Relaxed structures from a DFT study of S on As's site at the As core of the 30° Shockley partial in GaAs (F-43m)

They can include metastable forms and reference structures, such as a clean host or a free molecule. Learned potentials proposed many of the starting structures, and made any amorphous part.

The defect in the dipole's cell (As287Ga288S, charge +1), relaxed in r2SCAN:
576
Lattice="21.4436 -19.6645 0.9696 20.3312 19.6645 -0.8532 0 0 16.0337" pbc="T T T"
As 12.493 9.406 -0.36
Ga 28.72 10.22 -0.287
As 17.197 6.133 -0.183
As 24.151 6.119 -0.153
Ga 19.519 6.941 -0.151
Ga 26.457 6.931 -0.206
As 19.491 9.395 -0.164
As 26.425 9.385 -0.21
Ga 14.83 10.215 -0.233
Ga 21.808 10.206 -0.159
As 14.855 12.675 -0.205
Ga 24.118 13.471 -0.152
As 21.913 2.849 -0.072
Ga 17.264 3.683 -0.118
Ga 24.219 3.666 -0.098
As 21.807 12.666 -0.123
Ga 17.187 13.486 -0.132
As 24.119 15.946 -0.075
Ga 22.026 0.397 0.045
As 17.252 15.943 -0.046
Ga 19.58 16.776 -0.02
As 12.95 -0.456 0.145
Ga 15.205 0.416 0.054
Ga 26.862 -2.859 0.236
Ga 12.992 -2.919 0.287
As 29.295 -6.936 0.401
As 31.644 -3.585 0.395
Ga 10.732 -6.313 0.471
Ga 31.624 -6.066 0.495
As 10.76 -3.9 0.478
As 8.39 -7.005 0.596
Ga 6.089 -2.957 0.709
Ga 34 -2.806 0.861
S 6.163 -0.432 0.859
Ga 3.929 0.436 0.959
As 41.23 -0.426 1.099
Ga 38.937 0.414 1.16
As 4.241 2.872 1.2
As 34.166 -0.364 1.279
Ga 6.58 3.707 1.272
As 6.638 6.155 1.37
Ga 34.489 3.747 1.505
As 34.525 6.189 1.536
Ga 8.986 6.936 1.559
Ga 11.33 10.257 1.618
As 11.428 2.816 1.687
As 32.191 2.995 1.674
As 13.69 6.133 1.722
Ga 29.907 6.994 1.671
As 29.89 9.436 1.693
As 9.566 -0.633 1.752
Ga 13.752 3.679 1.8
Ga 27.68 3.675 1.849
As 27.622 6.132 1.789
Ga 16.021 6.947 1.806
As 16.002 9.402 1.785
As 22.961 9.387 1.842
Ga 18.328 10.212 1.838
Ga 25.27 10.196 1.802
As 25.26 12.653 1.835
As 18.433 2.856 1.91
As 25.382 2.853 1.91
Ga 20.748 3.669 1.92
As 20.68 6.121 1.861
Ga 22.994 6.932 1.852
As 18.34 12.668 1.874
Ga 20.659 13.483 1.894
As 23.219 -0.422 2.047
As 30.044 -0.409 1.954
Ga 25.52 0.4 2.008
As 20.706 15.941 1.977
Ga 23.017 16.768 1.973
As 16.272 -0.416 2.111
Ga 11.756 0.41 2.082
Ga 18.574 0.408 2.067
As 18.732 -16.788 2.208
Ga 21.041 -15.955 2.175
As 21.043 -3.687 2.19
Ga 16.411 -2.868 2.216
Ga 23.356 -2.872 2.191
As 21.105 -13.502 2.251
Ga 16.496 -12.669 2.312
Ga 23.423 -12.683 2.261
As 16.501 -10.219 2.335
As 23.449 -10.229 2.289
Ga 18.809 -9.405 2.29
Ga 25.773 -9.413 2.332
As 18.789 -6.953 2.274
As 25.768 -6.958 2.306
Ga 21.101 -6.139 2.257
As 14.117 -3.705 2.307
As 28.053 -3.679 2.284
Ga 30.374 -2.821 2.32
Ga 14.157 -6.16 2.352
Ga 28.093 -6.134 2.378
Ga 9.563 -3.023 2.411
Ga 32.171 0.655 2.377
As 30.45 -10.256 2.484
Ga 11.876 -9.445 2.467
As 11.862 -7 2.497
As 32.794 -6.933 2.535
Ga 7.226 -6.199 2.607
As 7.248 -3.732 2.674
Ga 35.136 -6.148 2.757
As 35.192 -3.691 2.843
Ga 7.538 0.421 2.785
Ga 37.546 -2.889 2.937
As 2.869 -0.433 2.97
Ga 0.566 0.423 3.021
As 37.795 -0.436 3.145
Ga 35.51 0.368 3.244
As 7.792 2.841 3.258
As 35.618 2.857 3.46
Ga 10.183 3.597 3.617
As 10.164 6.078 3.598
Ga 33.378 6.988 3.56
Ga 31.083 3.846 3.689
As 31.049 6.262 3.679
Ga 12.498 6.935 3.702
As 12.495 9.408 3.65
Ga 28.732 10.227 3.714
As 14.928 2.855 3.847
As 28.842 2.86 3.841
As 17.191 6.125 3.827
Ga 26.465 6.944 3.799
As 19.489 9.391 3.844
As 26.431 9.398 3.796
Ga 14.829 10.222 3.777
As 14.848 12.684 3.806
As 21.918 2.851 3.933
Ga 17.257 3.672 3.895
Ga 24.221 3.667 3.908
As 24.159 6.122 3.853
Ga 19.514 6.936 3.858
Ga 21.806 10.204 3.851
As 21.813 12.662 3.885
Ga 17.18 13.489 3.882
Ga 24.125 13.476 3.86
As 24.175 15.938 3.937
Ga 22.061 0.4 4.041
Ga 28.914 0.379 3.979
As 17.235 15.945 3.974
Ga 19.56 16.776 3.997
As 19.764 -0.419 4.062
As 26.628 -0.423 4.057
Ga 15.056 0.411 4.085
As 22.188 -16.783 4.17
Ga 17.578 -15.962 4.23
Ga 24.513 -15.96 4.185
As 17.577 -3.69 4.217
As 24.531 -3.693 4.22
Ga 19.88 -2.87 4.184
As 12.725 -0.435 4.197
As 17.638 -13.504 4.298
As 24.586 -13.504 4.263
Ga 19.946 -12.682 4.263
Ga 26.913 -12.68 4.335
As 19.964 -10.227 4.292
Ga 22.28 -9.411 4.289
As 15.327 -6.963 4.341
As 22.265 -6.957 4.271
Ga 17.631 -6.142 4.279
Ga 24.586 -6.146 4.295
Ga 12.942 -2.884 4.298
Ga 26.849 -2.867 4.253
As 13.048 -10.24 4.438
As 26.95 -10.222 4.351
Ga 15.348 -9.413 4.351
As 29.299 -6.932 4.408
As 31.661 -3.583 4.399
Ga 29.285 -9.404 4.461
Ga 10.671 -6.145 4.487
Ga 31.63 -6.065 4.501
As 10.638 -3.663 4.504
As 8.379 -6.983 4.599
Ga 6.154 -2.907 4.732
As 6.402 -0.443 4.809
Ga 34.041 -2.844 4.854
Ga 4.082 0.431 4.949
Ga 32.257 0.65 4.861
As 41.172 -0.423 5.119
Ga 38.876 0.416 5.196
As 4.247 2.88 5.207
As 34.382 -0.43 5.274
Ga 6.59 3.687 5.27
As 6.648 6.144 5.366
Ga 34.511 3.753 5.484
As 34.534 6.194 5.544
As 32.228 2.976 5.638
Ga 8.988 6.938 5.562
Ga 11.33 10.26 5.626
As 11.388 2.79 5.718
As 13.679 6.117 5.736
Ga 29.901 7.006 5.708
As 29.886 9.446 5.711
Ga 13.729 3.656 5.817
Ga 27.671 3.68 5.827
As 27.616 6.137 5.797
Ga 16.013 6.938 5.815
As 15.998 9.396 5.791
Ga 18.326 10.207 5.845
Ga 25.268 10.191 5.813
As 30.245 -0.351 5.948
As 18.439 2.856 5.916
As 25.375 2.853 5.919
Ga 20.751 3.668 5.927
As 20.682 6.121 5.868
Ga 22.995 6.93 5.857
As 22.959 9.383 5.85
As 25.255 12.643 5.85
As 18.341 12.663 5.879
Ga 20.66 13.483 5.897
Ga 18.594 0.407 6.04
Ga 25.483 0.399 6.047
As 20.714 15.941 5.975
Ga 23.026 16.778 5.957
As 16.299 -0.421 6.059
As 23.192 -0.425 6.074
As 18.719 -16.786 6.219
Ga 21.031 -15.954 6.187
As 21.039 -3.688 6.204
Ga 16.411 -2.873 6.209
Ga 23.351 -2.875 6.204
As 21.101 -13.5 6.259
Ga 16.502 -12.665 6.318
Ga 23.42 -12.679 6.268
As 16.502 -10.216 6.348
As 23.451 -10.223 6.295
Ga 18.81 -9.404 6.302
Ga 25.776 -9.405 6.343
As 18.786 -6.952 6.288
As 25.776 -6.948 6.314
Ga 14.16 -6.162 6.345
Ga 21.099 -6.14 6.269
As 14.117 -3.708 6.285
As 28.077 -3.659 6.288
Ga 30.403 -2.783 6.319
Ga 11.628 0.389 6.273
Ga 11.875 -9.446 6.441
As 11.863 -7.003 6.437
Ga 28.105 -6.12 6.384
As 30.452 -10.254 6.491
As 32.791 -6.93 6.546
Ga 7.223 -6.215 6.634
Ga 9.522 -3.007 6.628
As 7.224 -3.772 6.717
Ga 35.131 -6.145 6.777
As 35.177 -3.686 6.878
As 2.872 -0.419 6.917
Ga 7.361 0.447 6.95
Ga 37.527 -2.876 6.957
Ga 0.581 0.424 6.992
As 37.715 -0.417 7.197
As 9.518 -0.613 7.255
Ga 35.416 0.445 7.332
As 7.761 2.862 7.288
As 35.602 2.903 7.479
Ga 10.154 3.614 7.633
As 10.157 6.089 7.607
Ga 33.37 6.994 7.567
Ga 31.085 3.729 7.675
As 31.068 6.183 7.677
Ga 12.493 6.94 7.71
As 12.496 9.411 7.657
Ga 28.72 10.222 7.73
As 28.814 2.884 7.839
As 17.197 6.133 7.834
Ga 26.457 6.931 7.811
As 26.425 9.384 7.807
Ga 14.832 10.218 7.784
As 14.856 12.677 7.811
Ga 29.001 0.439 7.912
As 21.913 2.848 7.945
As 14.95 2.854 7.853
Ga 17.265 3.683 7.899
Ga 24.219 3.666 7.919
As 24.151 6.119 7.864
Ga 19.518 6.94 7.866
As 19.489 9.393 7.853
Ga 21.805 10.203 7.858
As 21.803 12.659 7.894
Ga 17.186 13.488 7.885
Ga 24.111 13.473 7.866
As 24.136 15.929 7.941
As 26.7 -0.411 8.033
As 17.25 15.944 7.97
Ga 19.578 16.778 7.997
As 19.722 -0.417 8.081
Ga 15.217 0.416 8.069
Ga 22.025 0.396 8.062
As 22.191 -16.782 8.172
Ga 17.579 -15.957 8.245
Ga 24.514 -15.947 8.186
As 17.56 -3.686 8.228
As 24.542 -3.686 8.226
Ga 19.866 -2.868 8.194
As 12.97 -0.455 8.158
As 17.638 -13.5 8.309
As 24.586 -13.496 8.268
Ga 19.947 -12.68 8.274
Ga 26.92 -12.69 8.336
As 19.968 -10.225 8.3
Ga 22.284 -9.409 8.298
As 22.272 -6.955 8.278
Ga 17.618 -6.139 8.29
Ga 24.592 -6.14 8.302
Ga 12.988 -2.916 8.304
Ga 26.862 -2.859 8.253
As 13.026 -10.22 8.446
As 26.952 -10.228 8.357
Ga 15.336 -9.411 8.36
As 15.31 -6.959 8.352
As 29.296 -6.934 8.418
As 31.645 -3.583 8.411
Ga 29.285 -9.406 8.468
Ga 10.728 -6.307 8.487
Ga 31.625 -6.064 8.512
As 10.757 -3.896 8.494
As 8.39 -7.007 8.612
Ga 6.095 -2.899 8.736
Ga 34.002 -2.805 8.878
As 6.14 -0.423 8.878
Ga 3.903 0.45 8.983
As 41.226 -0.423 9.115
Ga 38.935 0.414 9.176
As 4.218 2.889 9.22
As 34.171 -0.363 9.297
Ga 6.577 3.694 9.283
As 6.638 6.148 9.386
Ga 34.49 3.747 9.522
As 34.526 6.19 9.552
Ga 8.983 6.937 9.574
Ga 11.33 10.259 9.635
As 11.429 2.814 9.7
As 32.191 2.995 9.691
As 13.691 6.134 9.739
Ga 29.907 6.995 9.689
As 29.889 9.437 9.711
As 9.586 -0.619 9.783
Ga 13.747 3.68 9.815
As 27.621 6.132 9.807
Ga 16.021 6.948 9.823
As 16.002 9.403 9.802
Ga 25.269 10.195 9.819
As 25.261 12.648 9.849
As 18.433 2.856 9.928
As 25.382 2.853 9.927
Ga 20.747 3.668 9.937
Ga 27.68 3.675 9.866
As 20.68 6.121 9.878
Ga 22.993 6.931 9.869
As 22.96 9.385 9.858
Ga 18.327 10.212 9.855
As 18.339 12.668 9.891
Ga 20.656 13.484 9.908
As 30.046 -0.408 9.971
Ga 25.52 0.4 10.025
As 20.706 15.941 9.992
Ga 23.018 16.772 9.969
As 16.276 -0.415 10.13
As 23.218 -0.422 10.065
Ga 11.769 0.402 10.09
Ga 18.577 0.408 10.086
As 18.729 -16.788 10.224
Ga 21.037 -15.954 10.191
As 21.043 -3.687 10.207
Ga 16.41 -2.868 10.233
Ga 23.356 -2.873 10.208
As 21.105 -13.5 10.267
Ga 16.497 -12.669 10.328
Ga 23.422 -12.679 10.277
As 23.449 -10.226 10.306
Ga 18.81 -9.406 10.307
As 18.788 -6.953 10.29
As 25.768 -6.958 10.323
Ga 21.101 -6.14 10.274
As 14.116 -3.704 10.323
As 28.053 -3.679 10.301
Ga 30.374 -2.82 10.337
As 16.501 -10.219 10.351
Ga 25.774 -9.414 10.35
Ga 14.155 -6.159 10.369
Ga 28.094 -6.134 10.395
Ga 9.556 -3.008 10.423
Ga 32.174 0.654 10.393
As 30.45 -10.254 10.501
Ga 11.874 -9.443 10.484
As 11.86 -6.998 10.512
As 32.795 -6.931 10.553
Ga 7.23 -6.204 10.63
As 7.25 -3.756 10.682
Ga 35.137 -6.147 10.774
Ga 7.503 0.424 10.766
As 35.192 -3.69 10.86
Ga 37.547 -2.888 10.954
As 2.83 -0.426 10.986
Ga 0.547 0.424 11.05
As 37.801 -0.435 11.167
Ga 35.514 0.367 11.264
As 7.797 2.833 11.276
As 35.618 2.857 11.477
Ga 10.171 3.597 11.622
As 10.165 6.078 11.611
Ga 33.378 6.988 11.577
Ga 31.084 3.845 11.706
As 31.049 6.261 11.696
Ga 12.496 6.936 11.716
As 12.496 9.409 11.667
Ga 28.733 10.223 11.737
As 17.19 6.125 11.843
Ga 26.465 6.943 11.816
As 26.431 9.397 11.814
Ga 14.829 10.223 11.794
As 14.848 12.685 11.823
As 14.926 2.856 11.863
As 28.842 2.859 11.858
Ga 17.256 3.672 11.912
Ga 24.221 3.667 11.925
As 24.159 6.122 11.871
Ga 19.514 6.936 11.875
As 19.489 9.391 11.86
Ga 21.806 10.204 11.866
As 21.813 12.662 11.899
Ga 17.18 13.489 11.898
Ga 24.125 13.475 11.868
As 24.174 15.937 11.939
Ga 28.915 0.378 11.996
As 21.917 2.851 11.951
As 17.235 15.946 11.991
Ga 19.561 16.777 12.009
As 19.764 -0.419 12.082
As 26.629 -0.424 12.073
Ga 15.06 0.413 12.104
Ga 22.061 0.4 12.06
As 22.181 -16.781 12.187
Ga 17.578 -15.963 12.248
Ga 24.504 -15.944 12.194
As 17.577 -3.69 12.234
As 24.531 -3.693 12.236
Ga 19.88 -2.87 12.202
As 12.731 -0.435 12.212
As 17.639 -13.504 12.315
As 24.582 -13.494 12.284
Ga 19.947 -12.682 12.281
Ga 26.915 -12.685 12.349
As 19.964 -10.227 12.309
Ga 22.281 -9.411 12.307
As 22.266 -6.958 12.288
Ga 17.631 -6.142 12.296
Ga 24.586 -6.146 12.312
Ga 12.944 -2.884 12.317
Ga 26.85 -2.867 12.27
As 26.952 -10.225 12.369
Ga 15.348 -9.413 12.368
As 15.327 -6.964 12.357
As 29.299 -6.933 12.426
As 31.661 -3.583 12.417
As 13.049 -10.24 12.454
Ga 29.285 -9.404 12.478
Ga 10.671 -6.146 12.504
Ga 31.63 -6.065 12.518
As 10.639 -3.663 12.513
As 8.38 -6.987 12.622
Ga 6.153 -2.908 12.723
As 6.392 -0.443 12.843
Ga 34.041 -2.844 12.871
Ga 4.078 0.43 12.94
Ga 32.259 0.649 12.877
As 41.172 -0.424 13.154
Ga 38.877 0.416 13.225
As 4.242 2.878 13.211
As 34.384 -0.431 13.292
Ga 6.587 3.675 13.271
As 6.649 6.134 13.384
Ga 34.511 3.752 13.501
As 34.534 6.193 13.561
Ga 8.987 6.933 13.575
Ga 11.329 10.258 13.642
As 11.381 2.793 13.73
As 32.229 2.975 13.654
Ga 29.902 7.003 13.726
As 29.888 9.442 13.731
Ga 13.728 3.655 13.833
Ga 27.671 3.679 13.844
As 13.678 6.116 13.751
As 27.617 6.136 13.815
Ga 16.012 6.937 13.831
As 15.998 9.395 13.808
Ga 25.268 10.19 13.83
As 18.438 2.856 13.933
As 25.375 2.853 13.936
Ga 20.751 3.668 13.944
As 20.682 6.121 13.885
Ga 22.995 6.93 13.874
As 22.959 9.384 13.866
Ga 18.326 10.207 13.862
As 25.253 12.645 13.863
As 18.343 12.664 13.895
Ga 20.662 13.483 13.91
As 30.245 -0.351 13.965
As 20.714 15.941 13.99
Ga 23.025 16.772 13.952
As 16.296 -0.421 14.08
As 23.192 -0.425 14.092
Ga 18.592 0.407 14.06
Ga 25.483 0.399 14.064
As 18.718 -16.786 14.239
Ga 21.031 -15.954 14.203
As 21.04 -3.688 14.221
Ga 16.413 -2.873 14.227
Ga 23.352 -2.875 14.221
As 21.101 -13.5 14.279
Ga 16.502 -12.666 14.335
Ga 23.419 -12.678 14.289
As 23.451 -10.223 14.316
Ga 18.811 -9.404 14.319
As 18.787 -6.953 14.304
As 25.776 -6.949 14.331
Ga 21.099 -6.14 14.286
As 14.119 -3.709 14.301
As 28.076 -3.66 14.305
Ga 30.402 -2.784 14.336
Ga 11.632 0.399 14.28
As 16.503 -10.217 14.364
Ga 25.776 -9.406 14.36
Ga 14.162 -6.163 14.363
Ga 28.105 -6.12 14.401
As 30.451 -10.258 14.508
Ga 11.876 -9.447 14.458
As 11.865 -7.004 14.453
As 32.791 -6.932 14.564
Ga 9.534 -3.02 14.638
Ga 7.221 -6.22 14.654
As 7.226 -3.76 14.717
Ga 35.131 -6.146 14.794
As 35.177 -3.687 14.896
As 2.906 -0.426 14.931
Ga 37.526 -2.877 14.975
Ga 0.599 0.423 15.022
Ga 7.36 0.433 14.956
As 37.712 -0.418 15.22
As 9.507 -0.627 15.277
As 7.74 2.844 15.316
Ga 35.413 0.445 15.352
As 35.601 2.902 15.498
As 10.15 6.079 15.623
Ga 33.371 6.992 15.584
Ga 10.151 3.601 15.654
Ga 31.086 3.727 15.692
As 31.069 6.181 15.694
Ga 12.49 6.933 15.726
Ga 29.001 0.439 15.929
As 14.948 2.854 15.869
As 28.814 2.883 15.856
As 26.701 -0.411 16.05
As 19.723 -0.417 16.098
As 22.196 -16.783 16.19
Ga 24.521 -15.958 16.195
As 17.561 -3.686 16.245
As 24.542 -3.686 16.242
Ga 19.867 -2.868 16.211
Ga 17.579 -15.957 16.264
As 17.637 -13.5 16.327
As 24.589 -13.505 16.288
Ga 19.946 -12.681 16.292
Ga 26.92 -12.692 16.348
As 19.968 -10.226 16.318
Ga 22.283 -9.409 16.316
As 22.272 -6.955 16.296
Ga 17.62 -6.14 16.307
Ga 24.592 -6.14 16.318
As 26.952 -10.231 16.374
Ga 15.337 -9.413 16.377
As 15.312 -6.96 16.369
As 13.028 -10.221 16.463
Ga 29.284 -9.408 16.484
